Relaxed crystal structures

BaSrCaMoO6 (F-43m), relaxed in HSE06:
{"group": "F-43m", "cell": {"a": 8.305}, "sites": [["Ba", "4a", 0, 0, 0], ["Sr", "4b", 0.5, 0.5, 0.5], ["Ca", "4c", 0.25, 0.25, 0.25], ["Mo", "4d", 0.75, 0.75, 0.75], ["O", "24g", 0.5212, 0.25, 0.25]]}

Sr2MgMoO6 (I4/m), relaxed in HSE06:
{"group": "I4/m", "cell": {"a": 5.55, "c": 7.941}, "sites": [["Sr", "4d", 0, 0.5, 0.25], ["Mg", "2a", 0, 0, 0], ["Mo", "2b", 0, 0, 0.5], ["O", "4e", 0, 0, 0.2603], ["O", "8h", 0.2954, 0.2257, 0]]}

PbMoO4 (I41/a), relaxed in HSE06:
{"group": "I4_1/a", "origin": 2, "cell": {"a": 5.468, "c": 12.167}, "sites": [["Pb", "4b", 0, 0.25, 0.625], ["Mo", "4a", 0, 0.25, 0.125], ["O", "16f", 0.2332, 0.1162, 0.0451]]}

CsCuMoO4 (F-43m), relaxed in HSE06:
{"group": "F-43m", "cell": {"a": 8.67}, "sites": [["Cs", "4b", 0.5, 0.5, 0.5], ["Mo", "4a", 0, 0, 0], ["Cu", "4c", 0.25, 0.25, 0.25], ["O", "16e", 0.117, 0.117, 0.117]]}

PdMoO4 (P42/m), relaxed in HSE06:
{"group": "P4_2/m", "cell": {"a": 5.59, "c": 9.571}, "sites": [["Pd", "2c", 0, 0.5, 0], ["Mo", "2e", 0, 0, 0.25], ["O", "8k", 0.0331, 0.2535, 0.145]]}

PdMo2O7 (C2), relaxed in HSE06:
{"group": "C2", "cell": {"a": 9.477, "b": 9.709, "c": 6.213, "beta": 125.25}, "sites": [["Pd", "2a", 0, 0, 0], ["Mo", "4c", 0.7963, 0.2208, 0.1824], ["O", "4c", 0.8494, 0.1483, 0.9795], ["O", "4c", 0.6583, 0.3613, 0.0197], ["O", "4c", 0.7033, 0.1024, 0.2584], ["O", "2b", 0, 0.276, 0.5]]}

PdMo2O7 (P1), relaxed in HSE06:
{"group": "P1", "cell": {"a": 6.633, "b": 6.264, "c": 6.772, "alpha": 70.27, "beta": 70.64, "gamma": 63.49}, "sites": [["Pd", "1a", 0, 0, 0], ["Mo", "1a", -0.0048, 0.8333, 0.5627], ["Mo", "1a", 0.5917, 0.5997, 0.971], ["O", "1a", 0.2297, 0.5738, 0.5663], ["O", "1a", 0.2935, 0.7154, -0.0114], ["O", "1a", 0.7029, 0.2828, 0.9949], ["O", "1a", 0.7383, 0.747, 0.7085], ["O", "1a", 0.65, 0.6628, 0.1626], ["O", "1a", 0.9741, 0.9964, 0.2989], ["O", "1a", 1.0072, 0.0181, 0.7002]]}

HgMoO4 (C2/c), relaxed in HSE06:
{"group": "C2/c", "cell": {"a": 11.174, "b": 6.292, "c": 5.166, "beta": 110.68}, "sites": [["Hg", "4c", 0.25, 0.25, 0], ["Mo", "4e", 0, 0.1844, 0.25], ["O", "8f", 0.0988, 0.0896, 0.0314], ["O", "8f", 0.1108, 0.3513, 0.464]]}

BaMoO4 (I41/a), relaxed in HSE06:
{"group": "I4_1/a", "origin": 2, "cell": {"a": 5.622, "c": 12.797}, "sites": [["Ba", "4b", 0, 0.25, 0.625], ["Mo", "4a", 0, 0.25, 0.125], ["O", "16f", 0.2316, 0.132, 0.0484]]}
